Relaxed structures from a DFT study of these cases:
- (1-ethyl-1,4-cyclohexadiene)(ethylbenzene)ruthenium adsorbed on a full inhibitor layer of acetic acid (bound by AcOH → C2H3O2* + ½ H2; 5.6 per nm²) on bare TiN(100)
- the reaction Ru(PhEt)(Et-chd) → Ru(PhEt)* + Et-chd* (Ru(PhEt)(Et-chd) = (1-ethyl-1,4-cyclohexadiene)(ethylbenzene)ruthenium) at a full inhibitor layer of acetic acid (bound by AcOH → C2H3O2* + ½ H2; 5.6 per nm²) on bare TiN(100)
- the reaction [C2H3O2]* + Ru(PhEt)(Et-chd) → [C2H3O2]Ru(PhEt)* + Et-chd (Ru(PhEt)(Et-chd) = (1-ethyl-1,4-cyclohexadiene)(ethylbenzene)ruthenium) at a full inhibitor layer of acetic acid (bound by AcOH → C2H3O2* + ½ H2; 5.6 per nm²) on bare TiN(100)
- (1-ethyl-1,4-cyclohexadiene)(ethylbenzene)ruthenium adsorbed on a full inhibitor layer of acetic acid (bound by AcOH → C2H3O2* + ½ H2; 5.6 per nm²), less one molecule per cell, on bare TiN(100)
- the reaction Ru(PhEt)(Et-chd) → Ru(PhEt)* + Et-chd* (Ru(PhEt)(Et-chd) = (1-ethyl-1,4-cyclohexadiene)(ethylbenzene)ruthenium) at a full inhibitor layer of acetic acid (bound by AcOH → C2H3O2* + ½ H2; 5.6 per nm²), less one molecule per cell, on bare TiN(100)

They can include metastable forms and reference structures, such as a clean host or a free molecule. Learned potentials proposed many of the starting structures, and made any amorphous part.

A slab (C36H52N80O20RuTi80), relaxed in r2SCAN+rVV10 with the first 80 atoms held:
269
Lattice="13.3585 0 0 0 13.3585 0 0 0 30" pbc="T T F"
N 0 0 6
N 6.679 0 6
Ti 4.676 0.668 6
Ti 11.355 0.668 6
N 2.672 1.336 6
N 9.351 1.336 6
Ti 0.668 2.004 6
Ti 7.347 2.004 6
N 5.343 2.672 6
N 12.023 2.672 6
Ti 3.34 3.34 6
Ti 10.019 3.34 6
N 1.336 4.008 6
N 8.015 4.008 6
Ti 6.011 4.676 6
Ti 12.691 4.676 6
N 4.008 5.343 6
N 10.687 5.343 6
Ti 2.004 6.011 6
Ti 8.683 6.011 6
N 0 6.679 6
N 6.679 6.679 6
Ti 4.676 7.347 6
Ti 11.355 7.347 6
N 2.672 8.015 6
N 9.351 8.015 6
Ti 0.668 8.683 6
Ti 7.347 8.683 6
N 5.343 9.351 6
N 12.023 9.351 6
Ti 3.34 10.019 6
Ti 10.019 10.019 6
N 1.336 10.687 6
N 8.015 10.687 6
Ti 6.011 11.355 6
Ti 12.691 11.355 6
N 4.008 12.023 6
N 10.687 12.023 6
Ti 2.004 12.691 6
Ti 8.683 12.691 6
Ti 0 0 8.112
Ti 6.679 0 8.112
N 4.676 0.668 8.112
N 11.355 0.668 8.112
Ti 2.672 1.336 8.112
Ti 9.351 1.336 8.112
N 0.668 2.004 8.112
N 7.347 2.004 8.112
Ti 5.343 2.672 8.112
Ti 12.023 2.672 8.112
N 3.34 3.34 8.112
N 10.019 3.34 8.112
Ti 1.336 4.008 8.112
Ti 8.015 4.008 8.112
N 6.011 4.676 8.112
N 12.691 4.676 8.112
Ti 4.008 5.343 8.112
Ti 10.687 5.343 8.112
N 2.004 6.011 8.112
N 8.683 6.011 8.112
Ti 0 6.679 8.112
Ti 6.679 6.679 8.112
N 4.676 7.347 8.112
N 11.355 7.347 8.112
Ti 2.672 8.015 8.112
Ti 9.351 8.015 8.112
N 0.668 8.683 8.112
N 7.347 8.683 8.112
Ti 5.343 9.351 8.112
Ti 12.023 9.351 8.112
N 3.34 10.019 8.112
N 10.019 10.019 8.112
Ti 1.336 10.687 8.112
Ti 8.015 10.687 8.112
N 6.011 11.355 8.112
N 12.691 11.355 8.112
Ti 4.008 12.023 8.112
Ti 10.687 12.023 8.112
N 2.004 12.691 8.112
N 8.683 12.691 8.112
Ti 4.679 0.674 10.221
Ti 11.355 0.664 10.231
Ti 0.659 2.01 10.228
Ti 7.359 1.995 10.222
N 5.348 2.672 10.25
Ti 3.338 3.347 10.225
Ti 10.025 3.342 10.232
Ti 6.011 4.676 10.209
Ti 1.998 6.009 10.232
Ti 8.684 6.004 10.224
N 6.675 6.679 10.25
Ti 11.364 7.34 10.226
Ti 4.663 7.356 10.223
N 9.351 8.007 10.249
Ti 0.669 8.686 10.229
Ti 7.343 8.678 10.22
Ti 3.341 10.024 10.232
Ti 10.012 10.011 10.218
Ti 6.011 11.355 10.216
Ti 12.691 11.355 10.216
Ti 2.011 12.7 10.218
Ti 8.682 12.685 10.232
N 0.002 0.001 10.254
N 2.671 1.344 10.25
N 9.356 1.332 10.26
N 12.02 2.672 10.267
N 1.333 4.008 10.268
N 8.017 4.003 10.252
Ti 12.691 4.675 10.255
N 4.006 5.348 10.253
N 10.689 5.343 10.267
N 0.002 6.678 10.267
N 2.667 8.019 10.261
N 12.021 9.35 10.252
N 5.341 9.353 10.255
N 1.339 10.692 10.253
N 8.013 10.684 10.253
N 4.009 12.026 10.253
N 10.684 12.018 10.254
N 6.681 13.357 10.255
N 6.011 4.676 12.24
N 6.011 11.355 12.247
N 12.691 11.355 12.247
N 11.367 0.629 12.292
N 4.671 0.703 12.281
N 0.647 1.991 12.294
N 7.365 1.974 12.29
N 3.372 3.358 12.293
N 10.006 3.361 12.302
N 2.016 5.991 12.302
N 8.651 5.994 12.294
N 4.657 7.377 12.29
N 11.376 7.36 12.29
N 7.352 8.649 12.281
N 0.656 8.72 12.291
N 9.991 9.996 12.281
N 2.033 12.715 12.281
Ti 9.352 1.319 12.373
Ti 2.68 1.352 12.354
Ti 5.358 2.681 12.354
Ti 12.009 2.676 12.388
Ti 1.336 3.995 12.391
Ti 8.014 4.002 12.357
N 12.69 4.675 12.402
Ti 4.01 5.349 12.358
Ti 10.684 5.357 12.392
Ti 0.012 6.674 12.388
Ti 6.667 6.669 12.354
Ti 2.667 8.031 12.379
Ti 9.34 8.001 12.351
Ti 5.341 9.358 12.365
Ti 12.024 9.357 12.356
N 3.343 10.032 12.357
Ti 1.342 10.707 12.358
Ti 8.009 10.673 12.36
Ti 4.014 12.038 12.361
Ti 10.683 12.001 12.362
N 8.68 12.677 12.357
Ti 0.002 13.351 12.361
Ti 6.682 13.351 12.367
O 9.699 1.405 14.38
O 2.602 1.667 14.369
O 11.72 2.387 14.408
O 5.693 2.816 14.387
O 1.579 3.669 14.409
O 7.708 3.814 14.374
O 4.314 5.547 14.379
O 10.46 5.704 14.406
O 6.329 6.546 14.384
O 0.292 6.957 14.402
O 9.444 7.71 14.366
O 2.312 7.939 14.388
O 5.691 9.489 14.384
O 11.826 9.641 14.375
O 7.72 10.458 14.378
O 1.233 11.058 14.383
O 10.803 11.642 14.39
O 4.299 12.257 14.379
O 0.214 13.059 14.38
O 6.327 13.227 14.383
C 10.795 1.705 14.938
C 1.219 7.623 14.945
C 2.201 2.713 14.959
C 6.738 3.248 14.954
C 5.275 6.136 14.951
C 9.898 6.69 14.962
C 6.734 9.919 14.956
C 11.21 10.585 14.951
C 0.828 12.111 14.951
C 5.278 12.812 14.955
H 11.366 0.101 16.113
H 12.885 3.992 16.16
H 0.774 9.219 16.197
C 11.039 1.128 16.298
C 0.99 8.155 16.327
C 2.501 2.837 16.42
C 6.857 3.042 16.437
C 5.138 6.41 16.422
C 6.813 9.751 16.447
C 10.905 10.402 16.409
C 1.089 12.261 16.423
C 5.184 13.022 16.439
C 9.754 6.65 16.453
H 4.743 7.426 16.513
H 10.012 9.772 16.457
H 4.912 0.71 16.596
H 7.299 2.051 16.585
H 3.035 3.774 16.582
H 7.145 8.728 16.639
H 1.583 13.221 16.588
H 9.345 5.682 16.743
H 11.822 1.663 16.827
H 3.106 1.999 16.757
H 9.116 7.457 16.802
H 0.147 7.667 16.807
H 1.709 11.449 16.793
H 10.117 1.087 16.879
H 5.878 3.056 16.914
H 7.52 3.784 16.879
H 4.435 5.722 16.886
H 6.108 6.374 16.916
H 10.742 6.733 16.91
H 1.894 8.072 16.93
H 5.83 9.875 16.898
H 11.714 9.874 16.912
H 7.533 10.444 16.877
H 10.686 11.351 16.894
H 4.418 12.386 16.877
H 6.153 12.857 16.908
H 1.575 2.884 17
H 0.142 12.286 16.966
C 12.679 4.43 17.132
H 10.719 3.537 17.289
H 1.258 5.363 17.338
C 11.447 4.171 17.778
C 0.29 5.196 17.793
H 13.274 1.021 18.148
H 2.224 1.575 18.893
C 11.085 4.797 19.012
C 0.079 1.503 19.105
C 13.336 5.768 19.062
H 9.338 3.623 19.197
H 9.034 5.346 19.152
Ru 12.988 3.609 19.273
C 9.704 4.583 19.572
C 12.04 5.631 19.623
H 0.726 6.348 19.589
C 1.475 1.571 19.685
H 11.361 1.368 19.764
C 12.366 1.693 20.017
C 1.378 2.93 20.342
H 1.727 0.744 20.373
H 2.237 3.597 20.357
H 11.827 6.099 20.577
C 9.612 4.608 21.091
C 0.311 3.131 21.259
H 8.606 4.347 21.419
C 12.749 1.939 21.46
H 10.314 3.893 21.524
H 9.842 5.594 21.498
H 0.927 5.059 21.94
H 13.212 1.077 21.972
H 11.878 2.237 22.049
C 0.372 4.194 22.318
H 12.717 4.544 22.547
H 2.053 3.353 23.405
C 1.029 3.678 23.6
H 0.481 2.823 24.003
H 1.057 4.45 24.371

A slab (C36H52N80O20RuTi80), relaxed in r2SCAN+rVV10 with the first 80 atoms held:
269
Lattice="13.3585 0 0 0 13.3585 0 0 0 30" pbc="T T F"
N 0 0 6
N 6.679 0 6
Ti 4.676 0.668 6
Ti 11.355 0.668 6
N 2.672 1.336 6
N 9.351 1.336 6
Ti 0.668 2.004 6
Ti 7.347 2.004 6
N 5.343 2.672 6
N 12.023 2.672 6
Ti 3.34 3.34 6
Ti 10.019 3.34 6
N 1.336 4.008 6
N 8.015 4.008 6
Ti 6.011 4.676 6
Ti 12.691 4.676 6
N 4.008 5.343 6
N 10.687 5.343 6
Ti 2.004 6.011 6
Ti 8.683 6.011 6
N 0 6.679 6
N 6.679 6.679 6
Ti 4.676 7.347 6
Ti 11.355 7.347 6
N 2.672 8.015 6
N 9.351 8.015 6
Ti 0.668 8.683 6
Ti 7.347 8.683 6
N 5.343 9.351 6
N 12.023 9.351 6
Ti 3.34 10.019 6
Ti 10.019 10.019 6
N 1.336 10.687 6
N 8.015 10.687 6
Ti 6.011 11.355 6
Ti 12.691 11.355 6
N 4.008 12.023 6
N 10.687 12.023 6
Ti 2.004 12.691 6
Ti 8.683 12.691 6
Ti 0 0 8.112
Ti 6.679 0 8.112
N 4.676 0.668 8.112
N 11.355 0.668 8.112
Ti 2.672 1.336 8.112
Ti 9.351 1.336 8.112
N 0.668 2.004 8.112
N 7.347 2.004 8.112
Ti 5.343 2.672 8.112
Ti 12.023 2.672 8.112
N 3.34 3.34 8.112
N 10.019 3.34 8.112
Ti 1.336 4.008 8.112
Ti 8.015 4.008 8.112
N 6.011 4.676 8.112
N 12.691 4.676 8.112
Ti 4.008 5.343 8.112
Ti 10.687 5.343 8.112
N 2.004 6.011 8.112
N 8.683 6.011 8.112
Ti 0 6.679 8.112
Ti 6.679 6.679 8.112
N 4.676 7.347 8.112
N 11.355 7.347 8.112
Ti 2.672 8.015 8.112
Ti 9.351 8.015 8.112
N 0.668 8.683 8.112
N 7.347 8.683 8.112
Ti 5.343 9.351 8.112
Ti 12.023 9.351 8.112
N 3.34 10.019 8.112
N 10.019 10.019 8.112
Ti 1.336 10.687 8.112
Ti 8.015 10.687 8.112
N 6.011 11.355 8.112
N 12.691 11.355 8.112
Ti 4.008 12.023 8.112
Ti 10.687 12.023 8.112
N 2.004 12.691 8.112
N 8.683 12.691 8.112
Ti 4.679 0.673 10.222
Ti 11.354 0.664 10.231
Ti 0.659 2.009 10.227
Ti 7.359 1.995 10.223
N 5.348 2.672 10.25
Ti 3.339 3.347 10.224
Ti 10.025 3.343 10.233
Ti 6.012 4.676 10.21
Ti 1.999 6.01 10.23
Ti 8.684 6.003 10.224
N 6.675 6.679 10.25
Ti 11.363 7.34 10.225
Ti 4.663 7.356 10.223
N 9.351 8.007 10.247
Ti 0.67 8.687 10.228
Ti 7.343 8.678 10.22
Ti 3.341 10.024 10.233
Ti 10.012 10.011 10.217
Ti 6.011 11.355 10.217
Ti 12.692 11.355 10.216
Ti 2.012 12.699 10.22
Ti 8.682 12.685 10.232
N 0.002 0.001 10.253
N 2.671 1.344 10.252
N 9.356 1.332 10.26
N 12.019 2.672 10.268
N 1.333 4.008 10.263
N 8.017 4.003 10.253
Ti 12.689 4.674 10.251
N 4.006 5.348 10.253
N 10.689 5.343 10.268
N 0.003 6.678 10.263
N 2.667 8.019 10.261
N 12.021 9.35 10.25
N 5.341 9.353 10.255
N 1.34 10.692 10.255
N 8.013 10.684 10.253
N 4.009 12.026 10.254
N 10.684 12.017 10.255
N 6.681 13.357 10.255
N 6.011 4.676 12.24
N 6.011 11.355 12.247
N 12.692 11.353 12.247
N 11.367 0.629 12.291
N 4.67 0.703 12.284
N 0.647 1.991 12.292
N 7.365 1.974 12.29
N 3.371 3.358 12.293
N 10.006 3.362 12.305
N 2.016 5.991 12.299
N 8.652 5.994 12.298
N 4.657 7.377 12.29
N 11.377 7.361 12.286
Ti 9.338 8.001 12.349
N 7.353 8.648 12.282
N 0.656 8.718 12.293
N 9.991 9.996 12.279
N 2.034 12.714 12.284
Ti 9.352 1.319 12.375
Ti 2.681 1.355 12.357
Ti 5.357 2.68 12.354
Ti 12.009 2.677 12.388
Ti 1.335 3.998 12.382
Ti 8.014 4.003 12.36
N 12.689 4.674 12.393
Ti 4.01 5.349 12.357
Ti 10.682 5.357 12.395
Ti 0.011 6.675 12.382
Ti 6.668 6.67 12.354
Ti 2.665 8.031 12.379
Ti 5.34 9.357 12.366
Ti 12.025 9.355 12.352
N 3.342 10.031 12.362
Ti 1.341 10.705 12.364
Ti 8.009 10.673 12.363
Ti 4.013 12.038 12.364
Ti 10.683 11.998 12.365
N 8.68 12.676 12.359
Ti 0.002 13.351 12.358
Ti 6.683 13.351 12.366
O 9.704 1.402 14.382
O 2.586 1.679 14.384
O 11.726 2.381 14.408
O 5.692 2.808 14.386
O 1.552 3.678 14.392
O 7.707 3.805 14.376
O 4.318 5.541 14.38
O 10.504 5.736 14.41
O 6.332 6.542 14.38
O 0.299 6.917 14.397
O 9.474 7.735 14.359
O 2.317 7.909 14.391
O 5.694 9.482 14.386
O 11.838 9.633 14.372
O 7.721 10.454 14.38
O 1.225 11.054 14.39
O 10.821 11.636 14.389
O 4.303 12.258 14.382
O 0.212 13.059 14.376
O 6.333 13.225 14.384
C 10.808 1.684 14.934
C 2.148 2.717 14.958
C 6.74 3.231 14.953
C 5.285 6.121 14.952
C 10.002 6.756 14.964
C 1.255 7.522 14.961
C 6.742 9.9 14.956
C 11.252 10.59 14.954
C 0.825 12.112 14.952
C 5.288 12.804 14.958
H 11.457 0.066 16.026
C 11.076 1.062 16.267
C 2.364 2.849 16.435
C 6.872 3.002 16.432
H 12.394 3.861 16.393
C 5.164 6.368 16.428
C 1.105 7.864 16.414
C 6.846 9.696 16.441
C 11.02 10.462 16.432
C 1.132 12.29 16.409
C 5.196 12.994 16.445
C 10.023 6.814 16.46
H 4.714 7.358 16.544
H 0.916 8.94 16.463
H 2.064 12.861 16.458
H 4.753 0.621 16.615
H 7.374 2.038 16.558
H 3.02 3.707 16.601
H 7.318 8.722 16.597
H 9.963 10.218 16.566
H 10.157 0.94 16.84
H 11.828 1.604 16.836
H 11.049 6.713 16.817
H 9.585 7.742 16.819
H 2.813 1.953 16.857
H 5.896 2.95 16.912
H 1.413 3.058 16.925
H 7.492 3.774 16.885
H 4.51 5.634 16.896
H 9.47 5.959 16.851
H 6.144 6.38 16.903
H 0.272 7.328 16.861
H 5.86 9.678 16.9
H 11.628 9.666 16.857
H 7.474 10.462 16.891
H 1.288 11.333 16.903
H 11.203 11.409 16.94
H 4.549 12.241 16.892
H 0.356 12.871 16.905
H 6.186 12.983 16.897
H 2.034 7.667 16.951
H 10.127 3.417 17.333
C 12.131 4.223 17.382
H 0.734 5.046 17.792
C 10.856 3.974 17.912
C 13.089 4.907 18.172
H 0.82 1.435 18.293
H 8.003 5.48 18.486
H 12.129 0.064 18.633
C 0.249 1.523 19.212
H 2.254 3.353 19.166
C 10.506 4.446 19.215
H 8.757 3.242 19.351
C 12.725 5.474 19.428
C 12.553 0.489 19.544
Ru 12.335 3.252 19.45
C 8.156 5.309 19.553
C 9.145 4.166 19.791
C 11.43 5.263 19.926
H 3.265 1.203 19.957
H 7.186 5.088 20
H 0.089 6.044 19.999
H 8.526 6.241 19.984
H 10.486 1.228 20.099
C 11.551 1.399 20.22
C 2.082 3.007 20.189
H 12.908 13.007 20.166
C 0.745 2.325 20.276
C 3.222 2.077 20.611
H 4.189 2.584 20.567
H 2.081 3.897 20.828
H 9.241 3.985 20.865
H 11.154 5.648 20.902
C 12.038 2.189 21.291
H 3.08 1.718 21.633
C 0.143 2.041 21.642
H 11.352 2.633 22.005
H 0.419 1.065 22.078
H 0.448 2.816 22.351

A slab (C34H49N80O18RuTi80), relaxed in r2SCAN+rVV10 with the first 80 atoms held:
262
Lattice="13.3585 0 0 0 13.3585 0 0 0 30" pbc="T T F"
N 0 0 6
N 6.679 0 6
Ti 4.676 0.668 6
Ti 11.355 0.668 6
N 2.672 1.336 6
N 9.351 1.336 6
Ti 0.668 2.004 6
Ti 7.347 2.004 6
N 5.343 2.672 6
N 12.023 2.672 6
Ti 3.34 3.34 6
Ti 10.019 3.34 6
N 1.336 4.008 6
N 8.015 4.008 6
Ti 6.011 4.676 6
Ti 12.691 4.676 6
N 4.008 5.343 6
N 10.687 5.343 6
Ti 2.004 6.011 6
Ti 8.683 6.011 6
N 0 6.679 6
N 6.679 6.679 6
Ti 4.676 7.347 6
Ti 11.355 7.347 6
N 2.672 8.015 6
N 9.351 8.015 6
Ti 0.668 8.683 6
Ti 7.347 8.683 6
N 5.343 9.351 6
N 12.023 9.351 6
Ti 3.34 10.019 6
Ti 10.019 10.019 6
N 1.336 10.687 6
N 8.015 10.687 6
Ti 6.011 11.355 6
Ti 12.691 11.355 6
N 4.008 12.023 6
N 10.687 12.023 6
Ti 2.004 12.691 6
Ti 8.683 12.691 6
Ti 0 0 8.112
Ti 6.679 0 8.112
N 4.676 0.668 8.112
N 11.355 0.668 8.112
Ti 2.672 1.336 8.112
Ti 9.351 1.336 8.112
N 0.668 2.004 8.112
N 7.347 2.004 8.112
Ti 5.343 2.672 8.112
Ti 12.023 2.672 8.112
N 3.34 3.34 8.112
N 10.019 3.34 8.112
Ti 1.336 4.008 8.112
Ti 8.015 4.008 8.112
N 6.011 4.676 8.112
N 12.691 4.676 8.112
Ti 4.008 5.343 8.112
Ti 10.687 5.343 8.112
N 2.004 6.011 8.112
N 8.683 6.011 8.112
Ti 0 6.679 8.112
Ti 6.679 6.679 8.112
N 4.676 7.347 8.112
N 11.355 7.347 8.112
Ti 2.672 8.015 8.112
Ti 9.351 8.015 8.112
N 0.668 8.683 8.112
N 7.347 8.683 8.112
Ti 5.343 9.351 8.112
Ti 12.023 9.351 8.112
N 3.34 10.019 8.112
N 10.019 10.019 8.112
Ti 1.336 10.687 8.112
Ti 8.015 10.687 8.112
N 6.011 11.355 8.112
N 12.691 11.355 8.112
Ti 4.008 12.023 8.112
Ti 10.687 12.023 8.112
N 2.004 12.691 8.112
N 8.683 12.691 8.112
Ti 11.364 0.644 10.236
Ti 4.671 0.671 10.221
N 9.354 1.331 10.243
Ti 0.678 2.004 10.223
Ti 7.34 1.998 10.217
N 5.345 2.673 10.247
N 12.021 2.672 10.245
Ti 3.345 3.349 10.22
Ti 10.011 3.36 10.236
Ti 6.022 4.676 10.213
Ti 12.697 4.692 10.246
Ti 1.999 6.014 10.225
Ti 8.684 6.002 10.228
Ti 11.357 7.336 10.232
Ti 4.667 7.357 10.222
Ti 0.665 8.686 10.23
Ti 7.348 8.677 10.224
Ti 3.341 10.026 10.231
Ti 10.017 10.015 10.224
Ti 6.01 11.354 10.215
Ti 12.691 11.358 10.219
Ti 2.001 12.702 10.224
Ti 8.676 12.67 10.231
N 0.002 0.002 10.257
N 2.674 1.344 10.256
N 1.335 4.009 10.259
N 8.016 4.001 10.256
N 4.01 5.35 10.251
N 10.689 5.343 10.266
N 0.002 6.684 10.266
N 6.677 6.679 10.253
N 2.668 8.021 10.258
N 9.352 8.007 10.258
N 12.02 9.349 10.256
N 5.343 9.352 10.256
N 1.338 10.692 10.254
N 8.013 10.678 10.252
N 4.005 12.026 10.252
N 10.684 12.015 10.255
N 6.678 13.356 10.253
Ti 9.353 1.315 12.236
Ti 12.016 2.67 12.234
N 6.014 4.675 12.244
N 6.008 11.354 12.243
N 12.689 11.358 12.249
N 4.666 0.703 12.28
N 0.645 1.996 12.305
N 7.362 1.968 12.291
N 3.375 3.361 12.276
N 2.017 5.996 12.289
N 8.655 5.987 12.302
N 4.66 7.38 12.285
N 11.378 7.359 12.296
N 7.356 8.646 12.288
N 0.656 8.72 12.293
N 9.99 9.993 12.287
N 2.03 12.718 12.289
Ti 13.354 0 12.373
N 11.352 0.667 12.385
Ti 2.673 1.361 12.369
Ti 5.363 2.676 12.352
N 10.019 3.325 12.38
Ti 1.338 4.008 12.373
Ti 8.02 3.989 12.372
N 12.694 4.669 12.391
Ti 4.014 5.349 12.352
Ti 10.686 5.342 12.391
Ti 0.012 6.679 12.388
Ti 6.672 6.666 12.36
Ti 2.668 8.034 12.368
Ti 9.343 7.994 12.371
Ti 5.344 9.36 12.367
Ti 12.019 9.357 12.362
N 3.342 10.032 12.356
Ti 1.337 10.706 12.358
Ti 8.016 10.674 12.36
Ti 4.002 12.036 12.358
Ti 10.689 12.014 12.366
N 8.678 12.681 12.358
Ti 6.668 13.346 12.363
O 2.64 1.742 14.404
O 5.655 2.857 14.386
O 1.641 3.752 14.361
O 7.683 3.824 14.392
O 4.301 5.58 14.371
O 10.527 5.692 14.417
O 6.311 6.58 14.392
O 0.306 6.946 14.411
O 9.485 7.685 14.388
O 2.326 7.934 14.38
O 5.696 9.515 14.391
O 11.825 9.644 14.396
O 7.725 10.481 14.374
O 1.217 11.032 14.384
O 10.81 11.646 14.378
O 4.245 12.256 14.38
O 0.218 13.045 14.397
O 6.27 13.22 14.364
H 8.961 13.179 14.836
C 2.33 2.853 14.928
C 5.228 6.228 14.941
C 5.215 12.837 14.945
C 6.647 3.382 14.97
C 10.026 6.706 14.983
C 1.248 7.596 14.95
C 6.733 9.959 14.96
C 11.218 10.601 14.958
C 0.804 12.074 14.963
H 10.474 1.831 15.324
H 12.427 3.584 15.31
H 8.068 1.206 15.468
C 8.838 0.472 15.701
C 10.144 1.137 16.11
H 13.217 1.339 16.073
H 3.813 3.712 16.065
H 10.927 0.376 16.195
C 2.878 3.189 16.277
C 12.821 3.454 16.311
H 4.526 7.643 16.299
H 0.529 9.044 16.253
C 4.991 6.654 16.359
C 1.044 8.084 16.353
C 10.921 10.475 16.424
C 1.03 12.19 16.444
C 5.095 13.131 16.411
H 4.677 0.78 16.49
C 6.613 3.477 16.468
H 9.53 3.802 16.507
C 10.099 6.784 16.48
C 6.816 9.843 16.455
H 9.992 9.903 16.506
H 8.452 13.196 16.507
H 1.721 13.02 16.608
C 13.273 2.186 16.748
H 12.661 5.568 16.747
H 10.888 7.498 16.732
H 7.332 8.905 16.679
H 2.216 3.867 16.808
H 7.065 4.412 16.793
H 1.456 11.274 16.847
H 3.085 2.298 16.865
H 7.227 2.671 16.877
H 5.602 3.375 16.852
H 10.34 5.819 16.92
H 4.302 5.978 16.862
H 5.927 6.746 16.907
H 9.162 7.175 16.878
H 0.412 7.409 16.924
H 1.996 8.254 16.852
H 5.824 9.805 16.9
H 11.707 9.924 16.94
H 7.402 10.662 16.867
H 10.763 11.454 16.874
H 0.093 12.436 16.948
H 4.416 12.431 16.894
H 6.073 13.133 16.888
C 12.938 4.601 17.147
C 10 1.885 17.405
C 9.661 3.264 17.442
C 0.329 2.028 18.082
Ru 11.681 2.998 18.125
H 0.625 1.057 18.458
C 0.046 4.467 18.469
H 2.081 6.309 18.461
H 10.201 0.115 18.614
C 9.755 1.112 18.689
C 9.124 3.816 18.748
H 9.077 4.907 18.713
C 0.353 3.163 18.949
H 8.691 0.977 18.957
H 8.118 3.454 19.029
H 12.963 6.482 18.998
C 0.218 5.656 19.368
C 1.686 6.081 19.453
C 10.552 1.979 19.641
C 10.236 3.362 19.671
H 2.296 5.28 19.875
H 0.645 3.039 19.986
H 1.806 6.966 20.08
H 13.207 5.412 20.368
H 11.108 1.523 20.454
H 10.532 3.978 20.515
